Relaxed structures from a DFT study of the aqueous cleavage of the Si-O bond of Si(NH2)(OH)2-OSiH3 (a cluster model of silicon oxynitride) by HF with H3O⁺; 3 further explicit waters, its parts already together

They can include metastable forms and fragments. Learned potentials proposed many of the starting structures.

The reactants' complex (1 F, 17 H, 1 N, 7 O and 2 Si atoms, charge +1, singlet), relaxed in B3LYP-D4 in a continuum of water:
28
pbc="F F F"
N -0.075 -1.991 1.404
Si 0.99 -0.525 1.173
O 1.792 -0.757 -0.202
O -0.003 0.736 1.221
O 1.96 -0.61 2.445
Si 3.157 -0.107 3.466
F -1.791 -2.402 -0.701
O 0.74 0.35 -2.371
O -3.064 1.472 -1.631
O -1.73 -0.787 -2.432
O -0.534 2.228 -0.897
H 0.472 -2.858 1.486
H -0.647 -1.93 2.258
H 1.454 -0.377 -1.063
H -0.2 1.318 0.43
H 2.87 1.276 3.913
H 4.454 -0.151 2.753
H 3.176 -1.028 4.623
H -0.741 -2.134 0.606
H -3.7 1.364 -0.905
H 0.405 1.199 -1.989
H 1.276 0.578 -3.146
H -2.275 -0.004 -2.169
H -3.542 1.962 -2.319
H -0.804 -0.439 -2.511
H -1.764 -1.666 -1.478
H -0.398 3.184 -0.808
H -1.48 2.099 -1.153

The products' complex (1 F, 17 H, 1 N, 7 O and 2 Si atoms, charge +1, singlet), relaxed in B3LYP-D4 in a continuum of water:
28
pbc="F F F"
N 0.44 1.361 0.084
Si -0.767 1.648 -1.416
O -1.616 0.283 -0.874
O -1.079 3.136 -0.751
O 0.094 -1.857 1.842
Si 1.433 -1.758 2.825
F -1.824 1.876 -2.721
O -0.185 -1.961 -0.709
O 0.558 1.372 -2.402
O -2.007 -0.269 1.878
O 1.793 -1.09 -2.039
H 0.903 0.446 0.063
H 1.184 2.065 0.094
H -2.429 0.101 -1.372
H -1.714 3.678 -1.242
H 2.403 -2.74 2.294
H 1.072 -2.091 4.224
H 2.013 -0.392 2.783
H -0.037 1.427 0.988
H -0.683 -1.233 1.978
H 0.021 -1.999 0.291
H 0.38 1.46 -3.351
H -0.811 -1.181 -0.808
H 2.613 -0.992 -1.529
H -1.931 0.557 2.38
H -1.988 0 0.934
H 0.678 -1.675 -1.216
H 1.483 -0.171 -2.225

An intermediate (1 F, 17 H, 1 N, 7 O and 2 Si atoms, charge +1, singlet), relaxed in B3LYP-D4 in a continuum of water:
28
pbc="F F F"
N -0.723 0.611 0.206
Si 0.7 0.141 1.444
O 0.19 -1.446 1.28
O 1.759 0.813 0.334
O -0.031 1.118 2.561
Si 0.285 1.602 4.106
F 1.968 -0.297 2.5
O -0.183 -1.062 -2.969
O -0.322 -2.753 -1.064
O 1.751 0.491 -2.375
O -2.344 0.377 -2.897
H -1.641 0.339 0.571
H -0.76 1.622 0.045
H 0.69 -2.081 1.816
H 1.656 1.365 -2.785
H 1.585 2.311 4.185
H -0.802 2.529 4.5
H 0.299 0.444 5.033
H 2.69 0.79 0.606
H -1.04 -0.516 -2.964
H -0.254 -1.753 -2.203
H 0.596 -0.42 -2.74
H -0.182 -2.291 -0.199
H -1.197 -3.166 -1.002
H -0.628 0.17 -0.713
H 1.754 0.653 -1.398
H -2.885 0.312 -3.701
H -2.932 0.099 -2.176

An intermediate (1 F, 17 H, 1 N, 7 O and 2 Si atoms, charge +1, singlet), relaxed in B3LYP-D4 in a continuum of water:
28
pbc="F F F"
N -0.555 2.574 -0.279
Si 0.177 0.796 -0.086
O 0.791 0.75 -1.596
O -1.309 0.244 0.341
O 0.972 -0.866 0.185
Si 1.747 -1.835 -0.973
F 1.09 1.368 1.139
O 0.262 2.655 -3.399
O -1.449 -0.219 3.174
O 0.75 -1.661 2.545
O -1.872 -2.38 0.36
H 0.16 3.281 -0.482
H -1.248 2.635 -1.032
H 0.605 1.459 -2.267
H -0.054 -1.185 2.891
H 2.079 -3.07 -0.228
H 0.818 -2.134 -2.077
H 2.978 -1.174 -1.447
H -1.475 -0.737 0.317
H -1.749 -2.81 -0.501
H 1.061 3.121 -3.693
H -0.12 2.287 -4.212
H -1.553 0.145 2.272
H 0.894 -1.244 1.174
H -1.03 2.879 0.578
H 0.548 -2.608 2.609
H -1.281 0.55 3.74
H -1.237 -2.822 0.946
